Relaxed structures: Hf6Ir5Rh

One point defect at a time was put into Hf6Ir5Rh: Ir-on-Hf antisite (site 1 of 3); Ir vacancy (next to 7 Hf and 4 Ir). The perfect cell has 24 atoms. Its lattice was held, and the atoms relaxed.

Hf6Ir5Rh (P-1), relaxed in r2SCAN:
{"group": "P-1", "cell": {"a": 4.368, "b": 6.476, "c": 8.03, "alpha": 101.63, "beta": 105.78, "gamma": 90.0}, "sites": [["Hf", "2i", 0.1759, 0.8369, 0.3516], ["Hf", "2i", 0.1765, 0.339, 0.3529], ["Hf", "2i", 0.4999, 0.7505, 0.9997], ["Ir", "1c", 0, 0.5, 0], ["Ir", "2i", 0.3557, 0.9281, 0.7117], ["Ir", "2i", 0.3561, 0.4281, 0.7124], ["Rh", "1a", 0, 0, 0]]}

Hf6Ir5Rh (P-1), relaxed in PBEsol:
{"group": "P-1", "cell": {"a": 4.331, "b": 6.484, "c": 7.964, "alpha": 101.74, "beta": 105.78, "gamma": 90.0}, "sites": [["Hf", "2i", 0.1758, 0.8369, 0.3514], ["Hf", "2i", 0.1764, 0.3389, 0.3526], ["Hf", "2i", 0.4998, 0.7507, 0.9997], ["Ir", "1c", 0, 0.5, 0], ["Ir", "2i", 0.3557, 0.9281, 0.7119], ["Ir", "2i", 0.3562, 0.4282, 0.7128], ["Rh", "1a", 0, 0, 0]]}

A neutral Ir-on-Hf antisite (site 1 of 3) in Hf6Ir5Rh (P-1), 24-atom cell, relaxed in r2SCAN:
24
Lattice="-1.394 4.3682 6.3242 -1.394 -4.3682 6.3242 7.7267 -2.1841 0.0453" pbc="T T T"
Ir 2.414 -0.007 2.214
Ir 4.901 0.029 2.736
Ir 6.938 -2.176 3.195
Ir 1.415 -2.208 3.552
Hf 4.085 -2.196 4.208
Hf -1.007 -2.179 4.754
Hf -1.01 2.178 4.756
Hf 1.572 0.002 5.197
Hf 1.526 -4.373 5.423
Ir 4.201 -4.357 5.887
Ir 4.2 -0.005 5.892
Rh -1.377 0 6.327
Rh 6.284 2.183 6.355
Ir 0.71 -2.172 6.858
Ir 0.701 2.171 6.871
Hf 3.388 -2.167 7.374
Hf 3.383 2.17 7.373
Hf 5.969 -4.385 7.94
Hf 5.964 0.016 7.947
Hf 0.85 0.001 8.48
Ir 3.51 -0.011 9.069
Ir -2.088 -0.014 9.501
Ir 0.034 -2.173 9.87
Hf 2.699 -2.168 10.546

A neutral Ir-on-Hf antisite (site 1 of 3) in Hf6Ir5Rh (P-1), 24-atom cell, relaxed in PBEsol:
24
Lattice="-1.3957 4.3314 6.3323 -1.3957 -4.3314 6.3323 7.6638 -2.1657 0.0294" pbc="T T T"
Ir 2.365 -0.007 2.204
Ir 4.85 0.026 2.73
Ir 6.89 -2.155 3.183
Ir 1.392 -2.189 3.552
Hf 4.042 -2.175 4.201
Hf -1.007 -2.161 4.762
Hf -1.011 2.159 4.764
Hf 1.549 0.002 5.206
Hf 1.504 -4.336 5.418
Ir 4.159 -4.322 5.881
Ir 4.158 -0.005 5.888
Rh -1.373 0 6.334
Rh 6.238 2.165 6.352
Ir 0.686 -2.153 6.865
Ir 0.681 2.151 6.874
Hf 3.341 -2.151 7.373
Hf 3.339 2.154 7.373
Hf 5.9 -4.345 7.932
Hf 5.9 0.013 7.939
Hf 0.829 0.001 8.487
Ir 3.469 -0.009 9.072
Ir -2.093 -0.015 9.514
Ir 0.008 -2.153 9.876
Hf 2.652 -2.153 10.547

A neutral Ir vacancy (next to 7 Hf and 4 Ir) in Hf6Ir5Rh (P-1), 24-atom cell, relaxed in r2SCAN:
23
Lattice="-1.394 4.3682 6.3242 -1.394 -4.3682 6.3242 7.7267 -2.1841 0.0453" pbc="T T T"
Rh 0.018 -0.001 0.041
Hf 2.013 0.008 2.104
Ir 6.985 -2.166 3.164
Ir 1.476 -2.18 3.616
Hf 4.13 -2.182 4.242
Hf 6.617 -0.003 4.746
Hf -0.999 -2.187 4.756
Hf 1.59 -4.37 5.333
Hf 1.59 0.007 5.32
Ir 4.242 -4.365 5.846
Ir 4.216 -0.001 5.956
Rh -1.358 -0.005 6.296
Ir 0.73 -2.181 6.846
Ir 0.746 2.191 6.779
Hf 3.409 -2.18 7.36
Hf 3.432 2.183 7.363
Hf -1.725 2.121 7.907
Hf 5.869 -4.322 7.966
Hf 0.923 -0.002 8.491
Ir 3.536 0 9.073
Ir 5.564 -2.208 9.553
Ir 0.039 -2.182 9.943
Hf 2.705 -2.185 10.559

A neutral Ir vacancy (next to 7 Hf and 4 Ir) in Hf6Ir5Rh (P-1), 24-atom cell, relaxed in PBEsol:
23
Lattice="-1.3957 4.3314 6.3323 -1.3957 -4.3314 6.3323 7.6638 -2.1657 0.0294" pbc="T T T"
Rh 0.018 0 0.043
Hf 2.04 0.005 2.112
Ir 6.928 -2.151 3.155
Ir 1.455 -2.161 3.615
Hf 4.088 -2.151 4.231
Hf 6.552 -0.002 4.736
Hf -1 -2.17 4.762
Hf 1.556 -4.331 5.325
Hf 1.554 0.004 5.323
Ir 4.193 -4.328 5.836
Ir 4.164 0 5.96
Rh -1.361 -0.004 6.304
Ir 0.721 2.173 6.777
Ir 0.701 -2.163 6.854
Hf 3.361 -2.175 7.366
Hf 3.383 2.178 7.367
Hf -1.723 2.11 7.918
Hf 5.809 -4.29 7.96
Hf 0.892 0 8.495
Ir 3.491 -0.001 9.073
Ir 5.506 -2.186 9.548
Ir 0.014 -2.165 9.948
Hf 2.659 -2.18 10.555
